Relaxed point defects in MgHg2Se3 (Imm2)

Each is one defect in a periodic cell, named by the atoms that it adds and removes. Nearby atoms may have rearranged, and its site needn't be the most stable one. Unless it was free, the lattice is the bulk crystal's, which may come from another functional.

One interstitial F atom (FHg24Mg12Se36), relaxed in r2SCAN+rVV10 with the lattice free:
73
Lattice="0.0008 0 12.1365 12.8365 0 6.0682 12.8369 12.9031 12.1364" pbc="T T T"
Hg 8.52 4.268 6.116
Se 12.763 2.113 7.45
Se 8.627 2.066 7.577
Se 4.323 2.184 7.58
Se 8.546 6.448 7.651
Hg 14.965 2.219 8.917
Hg 6.464 2.141 9.115
Mg 10.672 6.421 9.065
Hg 10.771 2.004 9.219
Se 14.966 4.33 10.544
Se 6.467 4.385 10.55
Se 10.628 8.514 10.549
Se 10.674 4.328 10.553
Hg 12.814 4.334 12.124
Hg 17.118 4.331 12.125
Hg 12.775 8.547 12.089
Hg 8.575 4.268 12.186
Se 4.33 2.113 13.518
Se 12.764 10.785 13.519
Se 17.167 10.784 13.518
Se 8.467 2.066 13.645
Se 12.772 2.185 13.645
Se 8.546 6.449 13.719
Se 12.821 6.46 13.74
Se 17.107 6.459 13.739
Hg 14.965 10.679 14.985
Mg 6.419 6.421 15.132
Mg 10.673 6.476 15.133
Mg 14.964 6.465 15.142
Mg 19.255 6.477 15.132
Hg 10.631 2.14 15.181
Hg 14.964 2.177 15.161
Hg 6.321 2.003 15.287
Hg 19.158 10.894 15.287
Se 14.968 12.9 16.388
Se 6.42 4.328 16.62
Se 10.628 4.384 16.617
Se 10.675 8.569 16.621
Se 14.966 8.568 16.612
Se 19.256 8.57 16.62
Se 14.965 4.395 16.659
Se 19.031 12.9 16.979
Hg 12.776 4.351 18.157
Hg 17.156 4.352 18.156
Hg 12.815 8.564 18.192
Hg 17.118 8.567 18.193
Mg 21.308 12.9 18.188
Hg 21.357 8.63 18.253
Mg 13.301 12.9 18.382
Mg 16.633 12.9 18.384
F 14.966 12.9 19.345
Se 12.772 10.713 19.713
Se 17.16 10.713 19.716
Se 21.464 10.832 19.714
Se 12.821 6.437 19.809
Se 17.107 6.439 19.808
Mg 14.964 6.433 21.211
Hg 14.965 10.72 21.229
Hg 19.301 10.757 21.251
Hg 23.608 10.894 21.356
Se 14.966 8.502 22.727
Se 19.304 8.512 22.686
Se 14.966 12.9 22.809
Se 19.314 12.9 22.838
Se 23.739 12.9 23.047
Hg 17.157 8.546 24.225
Mg 17.119 12.9 24.19
Hg 21.412 8.63 24.322
Mg 21.462 12.9 24.256
Se 21.304 10.832 25.782
Hg 23.468 10.757 27.317
Se 23.457 12.9 28.905
Mg 25.651 12.9 30.258
